Relaxed crystal structures

Pt2Al3 (P63/mmc), relaxed in r2SCAN:
{"group": "P6_3/mmc", "cell": {"a": 3.94, "c": 12.673}, "sites": [["Pt", "4f", "1/3", "2/3", 0.1401], ["Al", "2b", 0, 0, 0.25], ["Al", "4f", "1/3", "2/3", 0.9376]]}

PtBi2 (P63/mmc), relaxed in r2SCAN:
{"group": "P6_3/mmc", "cell": {"a": 4.245, "c": 11.716}, "sites": [["Pt", "2a", 0, 0, 0], ["Bi", "4f", "1/3", "2/3", 0.1109]]}

Pt3Sn2Bi2 (P63/mmc), relaxed in r2SCAN:
{"group": "P6_3/mmc", "cell": {"a": 4.112, "c": 23.404}, "sites": [["Pt", "2a", 0, 0, 0], ["Pt", "4e", 0, 0, 0.1187], ["Sn", "4f", "1/3", "2/3", 0.0589], ["Bi", "4f", "2/3", "1/3", 0.1802]]}

Pt3PbBi4 (P63/mmc), relaxed in r2SCAN:
{"group": "P6_3/mmc", "cell": {"a": 4.198, "c": 29.715}, "sites": [["Pt", "2a", 0, 0, 0], ["Bi", "4f", "1/3", "2/3", 0.0453], ["Bi", "4f", "1/3", "2/3", 0.1554], ["Pt", "4f", "2/3", "1/3", 0.2], ["Pb", "2b", 0, 0, 0.25]]}

Pt4Sn3Bi2 (P63/mmc), relaxed in r2SCAN:
{"group": "P6_3/mmc", "cell": {"a": 4.116, "c": 28.957}, "sites": [["Bi", "4e", 0, 0, 0.0566], ["Pt", "4f", "1/3", "2/3", 0.1067], ["Sn", "4f", "2/3", "1/3", 0.1544], ["Pt", "4f", "1/3", "2/3", 0.2027], ["Sn", "2b", 0, 0, 0.25]]}

Pt3Sn4 (P63/mmc), relaxed in r2SCAN:
{"group": "P6_3/mmc", "cell": {"a": 4.044, "c": 22.469}, "sites": [["Pt", "2a", 0, 0, 0], ["Pt", "4e", 0, 0, 0.1265], ["Sn", "4f", "1/3", "2/3", 0.0627], ["Sn", "4f", "2/3", "1/3", 0.1858]]}

Pt2Sn3 (P63/mmc), relaxed in r2SCAN:
{"group": "P6_3/mmc", "cell": {"a": 4.006, "c": 16.965}, "sites": [["Sn", "4e", 0, 0, 0.0844], ["Pt", "4f", "1/3", "2/3", 0.1634], ["Sn", "2d", "2/3", "1/3", 0.25]]}
